Relaxed point defects in YSnSbO6 (P312)

Each is one defect in a periodic cell, named by the atoms that it adds and removes. Nearby atoms may have rearranged, and its site needn't be the most stable one. Unless it was free, the lattice is the bulk crystal's, which may come from another functional.

One interstitial H atom (HO48Sb8Sn8Y8, charge -1), loosely relaxed in r2SCAN:
73
Lattice="0 0 9.7184 5.291 9.1643 0 -5.291 9.1643 0" pbc="T T T"
Y -0.007 18.307 0.018
O 0.802 4.607 1.293
O -1.703 6.128 1.293
O 0.863 7.535 1.293
O -1.891 9.183 1.334
O 3.54 12.078 1.332
O -1.683 15.33 1.336
O 3.417 9.215 1.356
O -4.304 10.724 1.355
O 0.984 10.796 1.378
O -1.721 12.034 1.379
O 0.704 13.76 1.38
O 0.857 16.654 1.357
Sb -0.013 6.089 2.342
Sn 0.016 3.04 2.401
Sn -2.665 7.593 2.405
Sn 2.614 7.634 2.399
Sb -2.65 10.645 2.461
Sb 2.652 10.689 2.457
Sb -0.037 15.257 2.461
Sn -0.01 12.196 2.56
O -0.728 4.619 3.487
O 1.616 6.203 3.488
O -0.927 7.438 3.491
O -3.418 9.164 3.537
O 1.875 9.201 3.531
O 4.32 10.768 3.532
O -3.547 12.067 3.53
O 1.642 15.327 3.532
O -0.941 16.661 3.535
O -0.995 10.684 3.559
O 1.793 12.103 3.556
O -0.831 13.804 3.56
Y -2.567 4.603 4.886
Y 2.549 4.626 4.886
Y -0.019 9.043 4.884
Y 5.275 9.141 4.892
H 0.001 12.178 5.238
O 0.656 4.6 6.216
O -1.635 6.253 6.216
O 0.942 7.41 6.219
O -1.92 9.245 6.214
O 3.5 12.022 6.216
O -1.618 15.331 6.218
O 0.884 1.547 6.274
O 3.484 9.134 6.289
O 1.031 10.372 6.288
O -2.086 12.207 6.27
O 1.022 14.001 6.266
O 0.893 16.754 6.281
Sn -0.007 12.196 6.926
Sn -0.067 3.032 7.342
Sn 2.661 7.567 7.348
Sn -2.632 7.664 7.341
Sb 2.631 10.601 7.343
Sb -2.713 10.716 7.332
Sb 0.05 15.28 7.338
Sb -0.013 6.087 7.355
O -0.989 10.848 8.291
O 1.649 12.03 8.293
O -0.693 13.72 8.296
O -0.855 4.627 8.411
O 1.672 6.087 8.413
O -0.856 7.547 8.409
O 1.637 2.886 8.494
O -3.609 6.26 8.495
O 1.945 9.117 8.508
O -3.387 9.224 8.46
O 4.26 10.762 8.468
O -0.901 16.607 8.471
Y -0.015 9.279 9.685
Y -2.538 13.657 9.685
Y 2.517 13.659 9.688
